Relaxed structures: Pmn21 Cu2ZnSiS4(010) on P63mc ZnS(10-10) [4H polytype]

2 cells of Cu2ZnSiS4(010) on 2 of ZnS(10-10), with [100] along [1-210]; the film is strained by +4.2% and +1.9% in the plane and −2.6% along its normal. The learned potential PET-MAD placed the film on the substrate, for up to three pairs of terminations. DFT then relaxed up to 6 Å on each side of the interface, with the rest of the substrate held and the rest of the film rigid, and the same atoms of each slab alone.

The strained slab of Pmn21 Cu2ZnSiS4(010) alone (24 Cu, 48 S, 12 Si and 12 Zn atoms), relaxed in r2SCAN+rVV10:
96
Lattice="7.5918 0 0 0 12.425 0 0 0 30.24" pbc="T T F"
S 2.022 3.763 6.811
S 5.57 3.763 6.812
S 2.022 9.976 6.812
S 5.571 9.975 6.812
Cu 1.941 5.897 7.399
Cu 5.648 5.897 7.4
Cu 1.941 12.11 7.399
Cu 5.649 12.11 7.399
S 3.795 0.892 7.692
S 3.795 7.105 7.692
Si 3.796 3.086 7.823
Si 3.797 9.299 7.823
S -0.001 0.676 7.932
Zn 0.001 3.084 7.909
S 7.591 6.889 7.933
Zn 0.001 9.296 7.909
Zn 3.794 6.107 9.838
Zn 3.795 12.319 9.838
S 3.796 3.74 9.876
S 3.796 9.953 9.876
Si 0 6.145 9.961
Si 0.001 12.357 9.961
S 0.002 3.986 10.072
S 0.002 10.198 10.072
S 1.783 0.688 10.94
S 5.808 0.687 10.938
Cu 1.897 2.98 10.919
Cu 5.698 2.978 10.913
S 1.782 6.9 10.94
S 5.808 6.899 10.938
Cu 1.897 9.193 10.919
Cu 5.698 9.191 10.913
S 2.023 3.801 13.079
S 5.58 3.798 13.075
Cu 1.881 6.1 13.106
Cu 5.694 6.095 13.1
S 2.023 10.014 13.079
S 5.58 10.01 13.075
Cu 1.881 12.313 13.106
Cu 5.694 12.308 13.1
S 3.794 0.889 13.954
S 3.794 7.101 13.954
Si 3.801 3.049 14.068
Si 3.801 9.261 14.068
S 7.583 0.667 14.159
Zn 7.587 3.038 14.165
S 7.583 6.879 14.159
Zn 7.587 9.251 14.165
S 3.784 3.778 16.081
Zn 3.792 6.149 16.078
S 3.784 9.99 16.081
Zn 3.792 12.361 16.078
Si 0.004 6.157 16.174
Si 0.004 12.369 16.174
S 7.588 3.996 16.285
S 7.588 10.208 16.285
Cu 1.894 2.993 17.14
Cu 5.673 2.992 17.13
Cu 1.894 9.205 17.14
Cu 5.673 9.205 17.13
S 1.784 0.695 17.164
S 5.818 0.695 17.161
S 1.784 6.908 17.164
S 5.818 6.907 17.161
S 2.013 3.796 19.301
S 5.577 3.796 19.298
Cu 1.897 6.089 19.324
Cu 5.703 6.091 19.321
S 2.013 10.008 19.301
S 5.577 10.009 19.298
Cu 1.897 12.302 19.324
Cu 5.703 12.303 19.321
S 3.798 0.876 20.16
S 3.798 7.089 20.16
Si 3.796 3.032 20.275
Si 3.796 9.244 20.275
S 0.002 0.647 20.359
Zn 7.591 3.012 20.397
S 0.002 6.859 20.359
Zn 7.591 9.224 20.397
S 3.79 3.778 22.295
Zn 3.797 6.183 22.328
S 3.79 9.991 22.295
Zn 3.797 12.395 22.328
Si 0.001 6.184 22.413
Si 0.001 12.396 22.413
S 7.586 4.003 22.546
S 7.586 10.216 22.546
Cu 1.845 2.776 22.81
Cu 5.733 2.777 22.813
Cu 1.845 8.989 22.81
Cu 5.733 8.989 22.813
S 1.773 0.652 23.422
S 5.82 0.654 23.419
S 1.773 6.865 23.422
S 5.82 6.867 23.419
